Relaxed structures: amorphous Ti87La13 oxide

A learned potential made each cell by melting and quenching, and DFT then relaxed it at 0 K.

A cell of the glass, with its volume free (La4O66Ti30), relaxed in r2SCAN+rVV10:
100
Lattice="10.6526 0 0 0 10.6526 0 0 0 10.6526" pbc="T T T"
Ti 2.293 10.184 0.249
O 6.549 1.888 0.288
O 9.332 5.908 0.349
O 2.345 8.348 0.298
O 3.96 3.388 0.417
O 6.216 4.957 0.55
O 6.715 10.061 0.609
O 2.173 5.127 0.733
Ti 4.008 5.188 0.786
O 7.763 7.729 0.8
Ti 7.99 0.941 0.976
O 4.545 7.083 1.064
Ti 7.578 5.948 1.335
O 0.808 10.239 1.339
O 1.422 2.595 1.531
O 8.881 9.847 1.516
O 3.311 0.228 1.869
O 10.537 7.74 1.945
O 8.628 2.229 2.087
La 0.292 5.333 2.072
Ti 7.241 8.8 2.221
O 8.584 4.937 2.496
O 5.355 8.967 2.61
Ti 10.36 9.45 2.567
O 4.245 5.284 2.72
Ti 2.455 1.81 2.801
O 6.672 6.85 2.806
Ti 4.574 7.28 2.946
Ti 4.819 0.116 3.012
O 6.804 0.306 2.957
O 4.432 1.994 3.138
O 2.828 7.828 3.063
Ti 8.069 3.304 3.451
O 6.367 3.828 3.564
O 9.755 0.323 3.732
O 2.524 3.433 3.844
Ti 4.412 3.762 3.776
O 8.26 8.872 3.839
O 1.643 0.81 4.019
Ti 7.973 0.156 4.387
O 1.08 5.962 4.41
O 0.252 8.758 4.424
Ti 1.738 7.627 4.465
O 4.314 10.338 4.66
O 4.741 7.004 4.84
O 8.039 1.979 4.857
O 8.91 4.371 4.865
La 6.875 5.819 5.076
Ti 0.257 0.709 5.207
O 4.535 4.342 5.479
O 10.546 2.38 5.613
Ti 9.551 8.504 5.81
O 2.629 8.242 5.932
O 6.878 10.348 5.873
La 1.532 4.065 5.993
O 5.337 1.669 6.103
O 9.284 10.278 6.104
Ti 8.693 3.248 6.341
O 8.079 7.524 6.3
Ti 4.892 10.512 6.412
O 6.981 3.854 6.582
Ti 4.223 7.249 6.62
O 1.226 0.056 6.653
Ti 5.163 3.214 6.873
O 5.281 8.713 6.938
O 3.032 2.507 7.004
O 2.805 5.797 6.991
O 0.118 8.215 7.099
O 5.792 6.291 7.252
Ti 7.756 0.095 7.465
O 3.417 10.468 7.545
O 8.52 1.745 7.641
O 9.792 4.17 7.585
Ti 1.751 9.11 7.562
Ti 2.224 1.264 7.993
Ti 7.036 7.468 7.997
O 6.087 0.388 8.242
O 0.499 1.876 8.273
O 3.019 7.851 8.393
O 7.951 9.274 8.577
O 5.303 3.328 8.671
Ti 2.314 5.834 8.742
O 8.321 6.544 8.786
O 2.135 4.054 8.881
O 0.494 6.308 9.125
Ti 9.692 2.366 9.153
O 1.251 9.788 9.187
Ti 9.672 5.152 9.295
O 5.821 8.028 9.431
O 8.132 3.724 9.533
O 3.937 5.96 9.669
Ti 5.946 9.855 9.676
O 2.499 1.375 9.911
Ti 6.426 3.444 10.072
Ti 3.934 7.892 10.135
O 9.135 0.972 10.201
O 10.601 3.683 10.191
La 9.824 8.299 10.218
O 4.189 9.822 10.184
Ti 2.167 3.155 10.543

A cell of the glass, with its volume free (La4O64Ti29), relaxed in r2SCAN+rVV10:
97
Lattice="10.5196 0 0 0 10.5196 0 0 0 10.5196" pbc="T T T"
Ti 9.265 3.077 0.036
O 1.988 0.726 0.573
O 4.033 6.586 0.597
O 7.749 4.559 0.657
Ti 9.531 6.011 0.865
Ti 1.793 9.557 0.876
O 9.092 1.573 0.966
Ti 2.284 5.93 1.003
O 0.642 6.828 1.019
Ti 2.174 2.472 1.182
O 10.098 4.28 1.425
O 8.598 9.538 1.72
O 3.267 9.013 1.891
O 2.229 4.37 2.034
O 6.087 8.603 2.021
O 6.167 0.744 2.1
O 5.754 3.473 2.091
Ti 4.541 7.637 2.113
Ti 9.853 0.467 2.284
O 3.401 2.084 2.377
Ti 7.238 4.761 2.43
O 0.788 9.814 2.489
O 0.58 2.07 2.579
O 5.716 5.967 2.552
O 8.692 6.217 2.573
O 2.87 6.649 2.796
Ti 7.076 9.906 2.785
Ti 5.137 1.983 2.913
O 8.269 3.297 3.076
Ti 10.167 3.539 3.113
O 8.787 0.457 3.693
O 0.353 5.201 3.867
Ti 2.265 5.368 3.94
O 4.83 7.723 4.179
O 4.002 0.608 4.297
O 7.031 4.933 4.429
Ti 5.461 5.891 4.448
Ti 9.262 6.927 4.367
La 2.158 9.392 4.416
O 6.065 2.22 4.576
O 7.74 7.805 4.743
O 10.309 8.323 4.652
O 6.509 10.081 4.688
O 4.02 4.84 4.807
O 9.672 3.242 4.952
Ti 7.757 3.12 5.09
O 1.877 3.747 5.216
O 2.012 6.78 5.157
O 0.876 0.701 5.471
Ti 5.097 0.888 5.629
Ti 5.959 8.535 5.576
Ti 0.225 4.378 5.947
La 8.971 10.074 5.922
O 9.604 5.93 6.002
O 8.14 1.726 6.217
O 5.782 6.632 6.241
O 4.52 9.528 6.363
O 4.268 2.332 6.569
Ti 3.268 3.899 6.585
O 7.27 3.948 6.741
Ti 1.615 7.052 6.948
O 1.609 8.978 6.953
Ti 1.078 1.431 7.074
O 7.006 8.719 7.128
O 1.529 5.163 7.248
O 6.271 0.737 7.337
O 0.025 3.163 7.325
O 2.644 0.565 7.746
O 3.214 7.282 7.704
Ti 7.143 2.452 7.776
O 4.204 4.893 7.783
O 10.425 0.333 7.882
Ti 5.006 6.557 7.896
O 2.358 2.926 7.969
La 8.436 6.507 8.066
Ti 3.337 9.27 8.143
O 0.297 7.273 8.25
O 9.036 8.891 8.486
Ti 6.126 9.808 8.508
Ti 0.382 9.128 8.616
Ti 3.89 1.838 8.709
O 5.573 2.712 8.841
O 4.993 8.321 8.755
Ti 0.945 4.182 8.924
O 6.311 5.968 8.983
O 4.463 0.094 9.146
O 8.338 2.608 9.069
O 9.856 5.011 9.498
O 2.177 8.948 9.564
O 2.206 5.067 9.914
O 7.15 10.035 9.933
O 0.605 2.807 10.13
O 3.478 2.69 10.309
La 5.224 4.433 10.426
Ti 8.639 9.073 10.386
O 8.472 7.255 10.454
O 10.475 9.508 10.461

A cell of the glass, with its volume free (La4O64Ti29), relaxed in r2SCAN+rVV10:
97
Lattice="10.5349 0 0 0 10.5349 0 0 0 10.5349" pbc="T T T"
Ti 1.04 3.584 0.068
O 6.988 8.622 0.076
La 10.505 0.068 0.192
La 10.465 6.944 0.155
O 3.242 10.179 0.168
O 5.36 3.716 0.368
O 9.878 4.329 0.796
O 2.349 6.468 0.774
La 3.778 1.883 0.852
Ti 2.977 8.358 0.908
O 1.256 8.804 0.936
O 8.355 0.709 0.996
O 1.292 1.894 1.027
O 5.942 0.649 1.214
O 7.23 5.36 1.339
O 9.246 8.818 1.4
O 1.609 4.11 2.072
Ti 5.815 4.405 2.088
Ti 8.725 4.742 2.099
O 4.458 5.809 2.085
O 7.429 3.031 2.3
Ti 7.289 1.232 2.432
O 9.341 6.481 2.379
O 3.948 8.429 2.439
Ti 2.526 5.629 2.528
O 4.743 3.068 2.741
O 6.769 7.931 2.772
Ti 1.214 2.337 2.933
Ti 8.656 8.195 2.913
O 10.491 0.987 3.033
Ti 5.19 7.261 3.122
O 2.78 1.576 3.287
O 1.569 6.945 3.32
O 7.994 10.223 3.683
O 5.925 1.067 3.887
O 6.079 5.339 3.904
O 8.814 4.43 4.032
O 10.201 8.956 4.031
Ti 4.363 1.994 4.279
O 2.997 4.809 4.262
Ti 9.777 0.244 4.53
O 0.665 3.306 4.476
O 8.621 1.849 4.737
O 4.403 7.059 4.843
O 8.334 7.181 4.832
Ti 0.78 7.653 4.853
Ti 7.668 5.617 4.992
Ti 6.779 0.049 5.258
Ti 9.476 3.286 5.423
O 4.733 3.333 5.525
Ti 4.655 5.258 5.54
O 5.635 9.288 5.549
O 0.649 5.938 5.553
O 3.956 0.972 5.744
Ti 1.746 4.58 5.675
O 2.174 8.291 5.802
O 0.36 0.871 5.864
Ti 4.132 8.421 6.233
O 6.281 5.655 6.409
O 8.327 10.212 6.422
O 8.547 4.686 6.486
O 6.375 1.322 6.639
O 10.34 8.393 6.594
O 3.195 5.258 6.715
O 0.372 3.768 6.856
Ti 4.21 2.156 7.135
O 2.426 2.541 7.148
O 9.171 2.257 7.282
Ti 0.761 1.724 7.483
O 3.169 9.589 7.523
O 4.724 7.498 7.553
Ti 7.829 1.151 7.736
Ti 1.325 8.822 7.71
Ti 8.947 8.83 7.733
Ti 7.526 5.775 7.946
O 7.472 7.744 7.936
O 5.098 3.659 8.099
Ti 9.879 4.282 8.342
O 1.068 0.191 8.404
O 9.294 6.097 8.504
O 1.886 7.499 8.668
O 4.128 1.322 8.847
O 7.968 4.117 8.904
O 5.814 9.817 8.86
O 8.465 10.372 8.947
O 10.216 8.697 9.049
Ti 4.01 10.068 9.047
La 3.413 5.678 9.109
O 0.115 2.585 9.247
O 6.153 5.948 9.221
O 6.872 1.725 9.323
O 0.821 4.995 9.288
Ti 5.992 7.873 9.304
Ti 6.302 3.486 9.387
O 4.273 7.937 10.033
O 2.785 3.653 10.203
Ti 7.039 10.461 10.397

A cell of the glass, with its volume free (La6O67Ti29), relaxed in r2SCAN+rVV10:
102
Lattice="10.7284 0 0 0 10.7284 0 0 0 10.7284" pbc="T T T"
O 4.876 4.799 0.206
Ti 2.965 1.2 0.295
Ti 1.952 6.935 0.27
O 6.128 2.677 0.356
La 0.209 3.839 0.748
O 9.192 9.042 0.67
O 0.077 6.44 0.803
O 1.319 0.848 0.94
O 3.678 7.35 0.858
O 4.235 10.664 0.939
Ti 8.845 6.472 1.09
Ti 0.257 10.015 1.07
O 8.698 4.726 1.176
Ti 7.878 2.319 1.293
Ti 7.525 9.44 1.28
O 7.566 0.555 1.419
O 3.798 2.544 1.545
O 1.21 8.545 1.466
O 7.194 7.294 1.568
Ti 5.213 3.711 1.765
O 9.541 2.352 2.277
O 5.373 8.62 2.392
O 6.875 3.209 2.611
O 4.909 5.556 2.616
O 2.231 6.427 2.705
Ti 3.997 7.241 2.73
Ti 0.441 7.146 2.751
O 9.324 7.307 2.819
O 10.289 10.356 2.78
O 1.951 3.382 2.907
O 0.102 5.299 3.133
O 7.775 9.338 3.122
Ti 4.481 10.096 3.155
O 2.772 0.372 3.312
O 5.11 1.136 3.367
Ti 3.31 2.112 3.514
Ti 6.89 7.617 3.574
Ti 9.681 1.146 3.763
O 4.777 3.465 3.832
Ti 1.855 4.884 3.851
O 7.224 5.816 3.909
O 3.315 8.695 3.852
Ti 9.346 8.849 4.161
O 0.428 8.183 4.294
O 8.067 1.643 4.521
Ti 6.261 2.156 4.498
Ti 5.484 5.16 4.507
O 5.255 7.159 4.493
O 0.252 1.899 4.68
La 9.085 4.402 4.657
O 5.549 9.777 4.705
O 3.367 5.393 4.907
O 8.057 8.055 5.131
La 1.516 10.23 5.198
O 9.622 10.326 5.203
O 2.827 2.258 5.256
O 6.746 3.838 5.324
O 0.846 4.615 5.357
Ti 4.674 8.611 5.836
O 5.803 1.404 6.041
Ti 1.151 2.98 6.23
O 5.241 5.338 6.469
O 3.502 9.935 6.649
La 7.508 10.344 6.557
O 8.398 5.228 6.734
Ti 3.408 5.551 6.829
O 3.056 7.442 6.764
O 10.193 3.183 6.868
O 5.944 8.57 6.985
O 1.489 1.32 7.15
O 2.548 3.972 7.327
Ti 6.719 4.364 7.269
La 3.845 1.599 7.479
O 1.073 9.549 7.546
O 7.655 2.773 7.827
O 9.564 0.817 7.852
O 10.001 7.27 8.1
Ti 2.639 8.733 8.075
Ti 8.941 5.851 8.43
Ti 0.439 0.46 8.487
Ti 9.527 2.694 8.543
O 5.334 3.384 8.469
O 8.262 9.365 8.547
O 7.019 5.441 8.715
O 3.966 5.8 8.651
O 5.78 0.675 8.935
O 4.292 8.605 9.108
O 9.84 4.492 9.229
Ti 6.578 2.291 9.35
O 3.032 0.083 9.411
O 1.805 7.707 9.438
Ti 9.496 8.543 9.358
O 0.285 2.1 9.48
Ti 3.617 4.358 9.714
O 3.1 2.57 9.751
O 0.069 9.948 9.898
O 8.464 6.975 10.024
Ti 4.834 10.092 9.971
La 5.763 6.929 10.071
O 8.399 2.334 10.18
O 2.139 5.077 10.635
O 6.324 9.219 10.611

A cell of the glass, with its volume free (La4O66Ti30), relaxed in r2SCAN+rVV10:
100
Lattice="10.7051 0 0 0 10.7051 0 0 0 10.7051" pbc="T T T"
O 4.027 2.034 0.084
Ti 1.665 5.432 0.21
O 9.979 6.62 0.169
O 4.727 7.795 0.265
Ti 7.85 10.2 0.263
O 7.565 1.497 0.448
O 5.866 3.717 0.478
O 8.482 3.944 0.487
O 3.489 5.422 0.811
Ti 4.958 9.836 0.935
O 2.098 3.428 0.961
O 2.173 7.537 1.007
Ti 7.13 5.093 1.115
Ti 4.034 3.616 1.178
O 10.485 2.221 1.327
O 6.62 9.193 1.364
O 1.371 10.58 1.617
O 0.663 5.257 1.855
O 5.352 0.591 2.049
Ti 10.054 6.576 1.993
Ti 4.129 6.942 1.961
O 8.528 10.409 2.031
O 5.633 5.62 2.219
Ti 1.758 9.013 2.247
Ti 0.813 3.352 2.359
O 8.413 5.827 2.402
O 10.632 8.28 2.413
O 3.772 9.017 2.36
O 4.043 3.088 2.828
Ti 6.951 0.194 2.926
La 10.263 0.515 3.274
O 2.782 6.758 3.331
O 1.571 2.085 3.447
O 5.254 7.492 3.552
O 7.727 1.505 3.838
O 10.136 3.487 3.804
O 7.225 4.198 4.036
O 1.319 9.448 4.032
O 10.262 6.384 4.067
Ti 4.592 9.267 4.137
O 3.624 0.191 4.244
Ti 3.714 1.978 4.299
Ti 9.018 4.961 4.325
Ti 6.018 5.915 4.301
O 6.344 9.767 4.258
Ti 10.638 8.189 4.508
O 1.689 4.403 4.574
O 4.532 4.93 4.682
O 9.257 9.233 4.715
Ti 2.906 5.676 4.781
O 5.329 2.148 5.082
O 7.743 6.405 5.181
Ti 0.963 2.833 5.309
Ti 6.991 2.757 5.279
O 0.055 1.052 5.533
O 3.934 8.818 5.733
O 2.601 2.164 5.783
O 5.567 6.859 6.044
O 9.132 4.556 6.077
O 0.719 8.185 6.18
La 7.44 8.959 6.343
O 8.259 1.953 6.381
La 2.129 10.379 6.364
O 2.812 6.414 6.483
O 6.58 4.172 6.623
O 6.077 0.021 6.753
Ti 7.687 5.475 6.92
O 0.354 2.901 7.055
Ti 4.28 7.47 7.117
Ti 9.725 1.343 7.17
O 0.557 5.477 7.304
Ti 1.23 7.073 7.588
O 8.986 10.328 7.581
O 3.466 0.503 8.093
O 7.394 7.099 8.053
O 2.666 8.417 8.056
Ti 5.221 0.167 8.241
O 0.552 0.334 8.215
Ti 10.414 4.182 8.279
O 5.355 8.752 8.282
O 10.198 7.809 8.414
O 8.871 5.235 8.555
O 4.749 6.307 8.622
O 5.862 1.976 8.669
O 9.45 2.478 8.882
Ti 10.09 9.75 9.016
O 1.856 6.551 9.436
Ti 8.893 6.947 9.412
Ti 5.847 7.345 9.441
O 0.708 4.247 9.768
O 8.354 8.8 9.869
Ti 2.515 8.373 9.973
O 0.994 9.279 9.993
O 5.998 10.61 10.127
La 1.894 1.021 10.198
O 9.577 0.244 10.355
Ti 5.85 1.979 10.385
O 7.166 6.366 10.546
O 3.433 9.942 10.514
Ti 9.14 2.361 10.703
